Be6CdHgTe8 (F-43m)

Be6CdHgTe8 was derived from Mg3HgS4 (P-43m; itself a constructed crystal) by replacing Mg by Be, then replacing 50% of the Hg by Cd in an ordered pattern, then replacing S by Te.

How was it computed?
Structure relaxed by HSE06 in the program VASP. Relaxed separately: r2SCAN (VASP) and the machine-learned potential MACE-MPA-0.

Computing times, on virtual CPUs of a shared Intel Xeon server
Method | k-points | One run
HSE06 (VASP) | 2×2×2 | 5.3 min on 2 CPUs
r2SCAN (VASP) | 5×5×5 | 3.8 min on 2 CPUs
r2SCAN-L (VASP) | 5×5×5 | 7.5 min on 1 CPU
SCAN (VASP) | 5×5×5 | 2.5 min on 4 CPUs
TPSSh (VASP) | 3×3×3 | 3.8 min on 12 CPUs
MACE-MPA-0 | n/a | under 1 s on 1 CPU
One run is the wall time to compute the 16-atom cell from scratch, at fixed geometry with those k-points, plus any analysis of its bands, orbitals and charges, which differs between methods. Semilocal runs correct the energies, forces and stresses of HSE06 (VASP) for a coarse k-mesh, and a single run's time leaves them out.

Spin-orbit coupling is left out of the properties listed below, though the crystal holds Hg and Te. Optical values are for the mean permittivity over polarisations, from direct transitions, broadened by 0.1 eV or more, and lack excitons, local fields and phonons. They have a k-mesh of their own (8×8×8), which can leave them a few per cent off. For HSE06 they come from its own bands, often on a coarser mesh. The onset of absorption is not the band gap. In tests on known crystals, it was typically 23% too low in PBEsol and 8% too low in r2SCAN, but 9% too high with the hybrid HSE06. The HSE06 k-mesh is coarse, which can put its gap about 0.05 eV off.

Where are the atoms?
The crystal is cubic (F-43m). Its primitive cell in extended XYZ format, in Å:
16
Lattice="5.8752 0 5.8752 0 5.8752 5.8752 -5.8752 -5.8752 0" pbc="T T T"
Be -5.873 -2.938 2.938
Be -0.002 -2.938 2.938
Be -2.938 -5.873 2.938
Be -2.938 -0.002 2.938
Be -2.938 -2.938 0.002
Be -2.938 -2.938 5.873
Te -4.296 -4.296 1.579
Te 1.583 1.583 7.458
Te -4.296 -1.579 4.296
Te 1.583 -1.583 4.292
Te -1.579 -1.579 1.579
Te -1.583 -1.583 7.458
Te -1.579 -4.296 4.296
Te -1.583 1.583 4.292
Cd 0 0 0
Hg 0 0 5.875

What is known of its stability?
At 0 K, PBEsol in the program VASP finds no imaginary vibration at the zone centre.

What does the calculation predict?
Band gap (eV): HSE06 gives 1.90, r2SCAN gives 1.44
Formation energy (eV/atom): HSE06 gives −0.411, r2SCAN gives −0.382, MACE-MPA-0 gives −0.309
Volume per atom (Å³): HSE06 gives 25.35, r2SCAN gives 25.66, MACE-MPA-0 gives 26.04
Onset of strong absorption (10 per μm), in eV: HSE06 gives 3.39, r2SCAN gives 2.93

In HSE06 the gap is direct; the valence edge is mainly Te p; the conduction edge is mainly Hg s and Te p.